Relaxed point defects in Sn3GeO8 (Immm)

Each is one defect in a periodic cell, named by the atoms that it adds and removes. Nearby atoms may have rearranged, and its site needn't be the most stable one. Unless it was free, the lattice is the bulk crystal's, which may come from another functional.

Se in place of one Ge atom (Ge7O64SeSn24, charge +2), loosely relaxed in HSE06:
96
Lattice="6.2385 6.609 -6.627 6.2385 6.609 6.627 6.2385 -6.609 -6.627" pbc="T T T"
Sn 10.888 -0.012 -9.941
O 9.37 1.323 -9.94
O 12.476 1.451 -9.94
O 11.12 3.307 -8.747
O 13.831 3.308 -8.748
O 7.908 -0.001 -7.868
O 10.815 0.002 -7.879
Sn 7.785 -3.303 -6.688
O 9.37 1.98 -6.654
O 9.37 4.632 -6.652
O 15.58 4.632 -6.653
O 6.237 -4.604 -6.613
O 6.237 -2.003 -6.61
O 9.343 -1.977 -6.601
Ge 9.357 0.002 -6.627
O 12.475 2.004 -6.644
Sn 7.788 3.306 -6.627
Sn 10.931 3.306 -6.567
Sn 14.02 3.306 -6.567
O 6.237 4.608 -6.625
O 12.475 4.608 -6.642
O 7.897 0.001 -5.376
O 10.805 0.003 -5.387
O 7.898 6.612 -5.376
O 10.804 6.611 -5.387
O 14.146 6.61 -5.387
O 17.053 6.613 -5.376
O 4.792 3.305 -4.551
O 7.683 3.305 -4.551
O 4.883 -3.306 -4.508
O 7.591 -3.304 -4.508
O 11.021 3.304 -4.542
O 13.93 3.305 -4.542
Se 6.237 -3.303 -3.313
O 6.237 -1.449 -3.316
O 3.132 -1.322 -3.314
O 9.342 -1.322 -3.315
Sn 4.648 0.014 -3.314
Sn 7.826 0.014 -3.314
Sn 10.918 -0.003 -3.314
O 6.237 1.282 -3.313
O 9.37 1.305 -3.313
O 12.476 1.339 -3.313
Sn 3.125 3.306 -3.314
Ge 6.238 3.306 -3.314
Sn 9.349 3.306 -3.313
Ge 12.476 3.305 -3.314
O 6.237 5.328 -3.315
O 9.37 5.307 -3.315
O 12.475 5.271 -3.315
O 15.581 5.307 -3.315
Sn 7.825 6.597 -3.314
Sn 10.92 6.615 -3.314
Sn 14.031 6.615 -3.314
O 9.343 7.933 -3.314
O 12.476 7.954 -3.314
O 4.792 3.306 -2.077
O 7.683 3.307 -2.076
O 11.022 3.306 -2.086
O 13.929 3.307 -2.086
O 11.022 9.915 -2.068
O 13.929 9.916 -2.068
O 4.577 0 -1.252
O 7.897 -0.001 -1.252
O 7.898 6.611 -1.252
O 1.669 0.001 -1.241
O 10.805 0.002 -1.241
O 10.805 6.609 -1.241
Sn 10.928 3.306 -0.061
Ge 3.118 0.001 -0.001
Sn 6.237 0.008 0.005
Ge 9.356 0.001 -0.001
O 3.104 1.979 0.024
O 6.237 2.004 -0.002
O 9.37 1.979 0.025
Sn 4.686 3.306 -0.001
Sn 7.789 3.306 -0.001
O 6.237 4.608 -0.001
O 9.37 4.633 0.027
Sn 6.237 6.603 0.004
Ge 9.356 6.611 0
Sn 12.475 6.618 -0.006
O 9.341 8.589 -0.027
O 12.476 8.613 0
Sn 10.925 9.915 0
O 7.907 6.612 1.24
O 10.815 6.61 1.251
O 4.784 3.305 2.067
O 7.69 3.306 2.068
Sn 3.158 3.306 3.313
Ge 6.237 3.306 3.313
Sn 9.316 3.306 3.313
O 6.237 5.268 3.313
Sn 7.795 6.606 3.313
O 9.343 7.914 3.314
Sn 6.237 6.603 6.622

Se in place of one Ge atom (Ge7O64SeSn24, charge +1, atomic moments summing to 0.9 μB), loosely relaxed in HSE06:
96
Lattice="6.2385 6.609 -6.627 6.2385 6.609 6.627 6.2385 -6.609 -6.627" pbc="T T T"
Sn 12.476 0 -13.253
Sn 10.896 -0.023 -9.941
O 9.36 1.308 -9.94
O 12.476 1.345 -9.94
O 11.009 3.307 -8.701
O 13.942 3.308 -8.7
O 7.901 -0.004 -7.868
O 10.811 0 -7.875
Sn 7.795 -3.303 -6.667
O 12.475 2.009 -6.653
O 6.237 -4.6 -6.604
O 6.237 -2.006 -6.602
O 9.354 -1.968 -6.619
Sn 6.237 0.003 -6.625
Ge 9.356 0.001 -6.628
Sn 12.476 0 -6.629
O 6.237 2.004 -6.624
O 9.359 1.97 -6.636
Sn 7.792 3.306 -6.622
Sn 10.917 3.306 -6.588
Sn 14.034 3.306 -6.588
O 6.237 4.608 -6.622
O 9.359 4.641 -6.634
O 12.475 4.603 -6.65
O 15.592 4.641 -6.634
O 7.902 0.003 -5.379
O 10.812 0.007 -5.387
O 7.902 6.61 -5.38
O 10.812 6.607 -5.387
O 14.139 6.606 -5.387
O 17.05 6.61 -5.379
O 4.771 -3.304 -4.554
O 7.703 -3.304 -4.554
O 4.783 3.305 -4.553
O 7.692 3.305 -4.553
O 11.024 3.305 -4.548
O 13.928 3.305 -4.548
Se 6.237 -3.303 -3.314
O 3.122 -1.305 -3.315
O 6.237 -1.343 -3.315
O 9.352 -1.305 -3.315
Sn 4.657 0.026 -3.314
Sn 7.817 0.026 -3.314
Sn 10.918 -0.001 -3.314
O 6.237 1.331 -3.313
O 9.37 1.308 -3.313
O 12.476 1.34 -3.313
Sn 3.121 3.306 -3.314
Ge 6.237 3.306 -3.314
Sn 9.353 3.306 -3.314
Ge 12.476 3.306 -3.314
O 6.237 5.281 -3.315
O 9.37 5.303 -3.315
O 12.475 5.272 -3.314
O 15.581 5.303 -3.315
Sn 7.817 6.586 -3.314
Sn 10.917 6.613 -3.314
Sn 14.034 6.613 -3.314
O 9.352 7.917 -3.313
O 12.475 7.951 -3.313
O 4.782 3.306 -2.075
O 7.692 3.307 -2.075
O 11.023 3.306 -2.08
O 13.928 3.307 -2.08
O 11.031 9.915 -2.067
O 13.92 9.916 -2.066
O 1.662 0.005 -1.241
O 4.573 0.002 -1.249
O 7.902 0.001 -1.249
O 10.812 0.005 -1.241
O 7.902 6.608 -1.249
O 10.812 6.606 -1.241
Ge 3.118 0.001 0
Sn 6.237 0.003 -0.003
Ge 9.356 0.001 0
O 3.115 1.971 0.006
O 6.237 2.004 -0.005
O 9.359 1.97 0.006
Sn 4.683 3.306 -0.006
Sn 7.791 3.306 -0.006
Sn 10.917 3.306 -0.04
O 6.237 4.608 -0.004
O 9.359 4.641 0.007
Ge 9.356 6.61 -0.001
O 9.353 8.579 -0.009
Sn 10.921 9.915 0.005
O 7.901 6.615 1.24
O 10.811 6.612 1.248
O 4.793 3.305 2.066
O 7.681 3.305 2.066
Sn 3.164 3.306 3.313
Ge 6.237 3.306 3.313
Sn 9.31 3.306 3.313
O 6.237 5.269 3.313
Sn 7.795 6.607 3.313
O 9.343 7.917 3.314

Se in place of one Ge atom (Ge7O64SeSn24), loosely relaxed in HSE06:
96
Lattice="6.2385 6.609 -6.627 6.2385 6.609 6.627 6.2385 -6.609 -6.627" pbc="T T T"
Sn 12.471 0.004 -13.242
Sn 9.353 -3.303 -9.935
Sn 10.895 -0.031 -9.936
O 12.469 1.27 -9.936
O 10.917 3.309 -8.658
O 14.025 3.309 -8.656
O 7.89 -0.004 -7.865
O 10.803 0.003 -7.868
O 6.231 -4.6 -6.601
Sn 7.796 -3.303 -6.643
O 6.231 -2.006 -6.599
O 9.357 -1.96 -6.64
Sn 6.232 -0.001 -6.615
Ge 9.35 0.001 -6.623
Sn 12.47 0.004 -6.63
O 6.234 2.002 -6.616
O 9.345 1.963 -6.605
O 12.469 2.009 -6.648
Sn 7.788 3.306 -6.615
Sn 10.905 3.306 -6.603
Sn 14.032 3.306 -6.603
O 6.234 4.609 -6.614
O 9.344 4.649 -6.603
O 12.469 4.603 -6.644
O 15.597 4.646 -6.601
Ge 9.35 6.611 -6.622
Ge 15.589 6.609 -6.622
O 7.899 -0.001 -5.376
O 10.811 0.005 -5.381
O 7.899 6.614 -5.377
O 10.812 6.609 -5.381
O 14.128 6.608 -5.381
O 17.041 6.614 -5.378
O 4.679 -3.302 -4.587
O 7.784 -3.302 -4.589
O 4.771 3.303 -4.552
O 7.692 3.304 -4.551
O 11.019 3.304 -4.548
O 13.921 3.305 -4.547
Se 6.23 -3.301 -3.31
O 6.23 -1.273 -3.311
O 9.353 -1.291 -3.311
Sn 4.657 0.034 -3.309
Sn 7.804 0.033 -3.309
Sn 10.91 -0.001 -3.309
O 9.363 1.312 -3.308
O 12.471 1.34 -3.309
O 6.231 1.365 -3.307
Ge 6.231 3.306 -3.309
Sn 9.349 3.306 -3.309
Ge 12.469 3.306 -3.309
O 6.231 5.245 -3.309
O 9.363 5.299 -3.31
O 12.471 5.273 -3.31
O 15.577 5.298 -3.311
Sn 7.805 6.578 -3.309
Sn 10.908 6.613 -3.309
Sn 14.034 6.613 -3.309
O 9.352 7.903 -3.309
O 12.471 7.949 -3.308
O 15.588 7.904 -3.308
Sn 9.395 9.915 -3.31
Ge 12.47 9.914 -3.309
Sn 15.543 9.914 -3.309
O 4.772 3.306 -2.066
O 7.691 3.306 -2.067
O 11.019 3.306 -2.071
O 13.92 3.307 -2.071
O 11.031 9.915 -2.062
O 13.907 9.916 -2.061
O 1.652 0.004 -1.238
O 4.564 -0.002 -1.241
O 7.899 -0.005 -1.242
O 10.811 0.003 -1.237
O 7.899 6.613 -1.241
O 10.811 6.608 -1.237
Sn 6.232 -0.002 -0.003
O 3.119 1.963 -0.015
O 6.233 2.004 -0.006
O 9.345 1.961 -0.015
Sn 4.675 3.306 -0.004
Sn 7.791 3.306 -0.004
Sn 10.904 3.306 -0.017
O 6.233 4.608 -0.004
O 9.345 4.65 -0.014
Ge 9.351 6.612 0.004
O 9.358 8.574 0.025
Sn 10.919 9.915 0.012
O 7.89 6.614 1.246
O 10.802 6.609 1.25
O 4.794 3.304 2.069
O 7.668 3.305 2.069
O 6.232 5.271 3.317
O 9.349 5.317 3.317
Sn 7.793 6.608 3.318
O 9.338 7.922 3.319

Nb in place of one Sn atom (Ge8NbO64Sn23, charge +1), loosely relaxed in HSE06:
96
Lattice="6.2385 6.609 -6.627 6.2385 6.609 6.627 6.2385 -6.609 -6.627" pbc="T T T"
Sn 10.917 0 -9.912
O 12.478 1.337 -9.942
O 11.021 3.307 -8.7
O 13.935 3.308 -8.7
O 7.906 -0.001 -7.87
O 10.812 -0.001 -7.862
O 6.24 -4.64 -6.626
Sn 7.801 -3.288 -6.629
O 6.239 -2.007 -6.629
O 9.365 -1.973 -6.628
Ge 9.358 -0.001 -6.627
O 9.365 1.971 -6.629
O 12.478 2.003 -6.628
Sn 7.802 3.287 -6.629
Sn 10.925 3.309 -6.629
Sn 14.031 3.309 -6.629
O 6.239 4.638 -6.627
O 12.478 4.611 -6.629
O 9.343 4.66 -6.63
O 15.613 4.66 -6.629
Nb 6.239 6.609 -6.616
O 7.904 -0.001 -5.388
O 10.81 0 -5.39
O 7.848 6.609 -5.405
O 10.81 6.609 -5.386
O 14.146 6.608 -5.385
O 17.107 6.609 -5.404
O 4.787 -3.311 -4.564
O 7.692 -3.311 -4.564
O 4.788 3.309 -4.564
O 7.691 3.31 -4.564
O 11.02 3.309 -4.558
O 13.936 3.309 -4.558
Sn 3.12 -3.305 -3.315
Ge 6.239 -3.299 -3.313
O 3.114 -1.3 -3.299
O 6.24 -1.337 -3.318
O 9.366 -1.301 -3.299
Sn 4.674 -0.001 -3.319
Sn 7.806 -0.001 -3.319
Sn 10.918 -0.001 -3.336
O 3.114 1.299 -3.299
O 6.24 1.336 -3.317
O 9.366 1.299 -3.299
O 12.478 1.338 -3.318
Ge 6.24 3.298 -3.313
Sn 9.359 3.304 -3.316
Ge 12.478 3.308 -3.318
O 6.239 5.271 -3.316
O 9.351 5.309 -3.331
O 12.478 5.272 -3.314
O 15.605 5.309 -3.331
Sn 7.801 6.608 -3.286
Sn 10.912 6.608 -3.313
Sn 14.043 6.608 -3.313
O 9.351 7.908 -3.33
O 12.478 7.945 -3.314
O 15.604 7.908 -3.33
O 4.782 3.301 -2.074
O 7.697 3.301 -2.073
O 11.026 3.297 -2.067
O 13.93 3.299 -2.067
O 11.026 9.919 -2.067
O 13.93 9.92 -2.067
O 1.607 -0.001 -1.225
O 4.573 0 -1.247
O 7.906 -0.001 -1.247
O 10.873 -0.001 -1.224
O 7.905 6.608 -1.236
O 10.812 6.608 -1.243
Ge 3.143 0 -0.005
Sn 6.24 -0.001 -0.002
Ge 9.336 -0.001 -0.005
O 3.105 1.949 -0.003
O 9.374 1.948 -0.003
O 6.24 1.997 -0.003
Sn 4.688 3.299 -0.002
Sn 7.792 3.299 -0.002
Sn 10.916 3.32 -0.002
O 6.24 4.605 -0.001
O 9.353 4.637 -0.001
Sn 6.24 6.609 0.003
Ge 9.36 6.608 -0.001
Sn 12.478 6.608 -0.003
O 9.352 8.58 -0.002
O 12.478 8.615 -0.003
Sn 10.915 9.896 -0.002
O 7.907 6.608 1.237
O 10.813 6.609 1.238
O 4.782 3.298 2.069
O 7.698 3.299 2.069
Sn 3.12 3.304 3.312
Ge 6.239 3.299 3.308
O 6.239 5.27 3.309
Sn 7.8 6.609 3.29
Sn 9.359 9.913 3.311

Nb in place of one Sn atom (Ge8NbO64Sn23, atomic moments summing to 0.9 μB), relaxed in HSE06:
96
Lattice="6.2385 6.609 -6.627 6.2385 6.609 6.627 6.2385 -6.609 -6.627" pbc="T T T"
Sn 10.914 -0.001 -9.955
O 12.478 1.336 -9.944
O 11.024 3.303 -8.702
O 13.932 3.303 -8.702
O 7.903 -0.002 -7.871
O 10.815 -0.001 -7.876
Sn 7.8 -3.297 -6.629
O 6.24 -2.004 -6.629
O 9.362 -1.963 -6.628
Sn 6.24 -0.001 -6.629
Ge 9.363 -0.001 -6.629
O 9.361 1.961 -6.629
O 12.478 2 -6.63
Sn 7.799 3.295 -6.629
Sn 10.925 3.301 -6.629
Sn 14.031 3.301 -6.629
O 6.24 4.619 -6.629
O 9.363 4.63 -6.628
O 12.478 4.604 -6.629
O 15.593 4.63 -6.629
O 7.903 -0.001 -5.387
O 10.815 0 -5.382
O 7.923 6.609 -5.401
O 10.825 6.609 -5.383
O 14.131 6.608 -5.384
O 17.032 6.609 -5.401
O 4.786 -3.312 -4.563
O 7.693 -3.312 -4.563
O 4.786 3.309 -4.562
O 7.694 3.31 -4.563
O 11.024 3.302 -4.556
O 13.932 3.302 -4.556
Sn 3.12 -3.306 -3.316
Ge 6.239 -3.308 -3.316
O 3.122 -1.305 -3.317
O 6.239 -1.34 -3.322
O 9.357 -1.305 -3.317
Sn 4.676 -0.001 -3.318
Sn 7.803 -0.001 -3.318
Sn 10.913 -0.001 -3.302
O 3.122 1.303 -3.316
O 6.24 1.339 -3.321
O 9.357 1.303 -3.316
O 12.478 1.336 -3.313
Sn 3.12 3.304 -3.315
Ge 6.24 3.306 -3.316
Sn 9.359 3.304 -3.316
Ge 12.478 3.301 -3.315
O 6.24 5.271 -3.318
O 9.361 5.305 -3.315
O 12.478 5.269 -3.31
O 15.595 5.304 -3.315
Sn 7.804 6.608 -3.328
Sn 10.915 6.608 -3.313
Sn 14.042 6.608 -3.313
O 9.361 7.912 -3.314
O 12.478 7.948 -3.309
O 15.595 7.912 -3.314
O 4.786 3.305 -2.075
O 7.694 3.306 -2.075
O 11.024 3.298 -2.069
O 13.932 3.298 -2.069
O 11.024 9.919 -2.069
O 13.932 9.92 -2.069
O 1.686 -0.002 -1.23
O 4.586 -0.001 -1.247
O 7.893 -0.002 -1.247
O 10.794 -0.001 -1.23
O 7.903 6.607 -1.249
O 10.814 6.608 -1.243
Nb 0.001 -0.001 -0.002
Ge 3.138 -0.001 -0.001
Sn 6.24 -0.001 -0.002
Ge 9.342 -0.001 -0.002
O 3.125 1.976 -0.002
O 6.239 2.003 -0.003
O 9.355 1.976 -0.002
O 12.478 1.989 -0.003
Sn 4.686 3.306 -0.002
Sn 7.793 3.306 -0.002
Sn 10.918 3.312 -0.002
O 6.24 4.608 -0.002
O 9.356 4.646 -0.002
Sn 6.239 6.608 -0.002
Ge 9.354 6.608 -0.002
O 9.356 8.57 -0.002
O 12.478 8.61 -0.003
Sn 10.919 9.904 -0.002
O 7.902 6.608 1.245
O 10.815 6.609 1.24
O 4.786 3.304 2.071
O 7.693 3.305 2.071
Sn 3.12 3.304 3.311
Ge 6.239 3.306 3.312
O 6.239 5.271 3.314
Sn 7.804 6.608 3.325
